Crystal record: Nb7Au (P4/mmm)

The starting structure is a guess, made by putting other elements into another crystal's structure, and relaxing or resizing it with learned potentials.

Method
Structure relaxed by r2SCAN in our DFT code. Relaxed separately: the hybrid HSE06 (our DFT code), PBEsol (our DFT code) and the machine-learned potential PET-OMat-S.

Computing times, on virtual CPUs of a shared AMD EPYC server
Method | k-points | One run
r2SCAN (our DFT code) | 6×6×12 | 50 s on 1 CPU
r2SCAN (VASP) | 6×6×12 | not given
PBEsol (our DFT code) | 6×6×12 | 38 s on 1 CPU
r2SCAN+SOC (our DFT code) | 6×6×12 | 1.8 min on 2 CPUs
HSE06 (our DFT code) | 5×5×10 | 68 s on 6 CPUs
PET-OMat-S | n/a | under 1 s on 1 CPU
One run is the wall time to compute the 8-atom cell from scratch, at fixed geometry with those k-points, plus any analysis of its bands, orbitals and charges, which differs between methods.

HSE06 tends to make a metal's bands too wide and its moments too large, so a GGA is often nearer to measurement. The density of states is a broadened average over interpolated bands, and can be 20% or more from the value at the Fermi level itself.

Structure
The crystal is tetragonal, P4/mmm (No. 123), with a = 6.515 Å, c = 3.375 Å. Its sites are Nb 1a (0, 0, 0), 2f (0, 1/2, 0), 4k (0.245, 0.245, 1/2); Au 1c (1/2, 1/2, 0).

Properties
Property | r2SCAN | HSE06 | PBEsol | PET-OMat-S
Formation energy (eV/atom) | −0.083 | −0.082 | −0.078 | −0.067
Volume per atom (Å³) | 17.91 | 17.74 | 17.44 | 18.21
Bulk modulus (GPa) | n/a | n/a | 190 | 172
Density of states at E_F (states/eV per atom) | 0.83 | 0.65 | 0.88 | n/a
Shear modulus (GPa) | n/a | n/a | 47 | 44
Debye temperature from elasticity (K) | n/a | n/a | 281 | 274
Highest phonon at Γ (cm⁻¹) | n/a | 248 | 245 | 230

It has no band gap in r2SCAN, and the states at the Fermi level are mainly Nb d. It has none in HSE06 either.

Stability
At 0 K, PBEsol finds an imaginary vibration in a supercell of 128 atoms, which may only come from too few k-points, though HSE06 finds no imaginary vibration at the zone centre.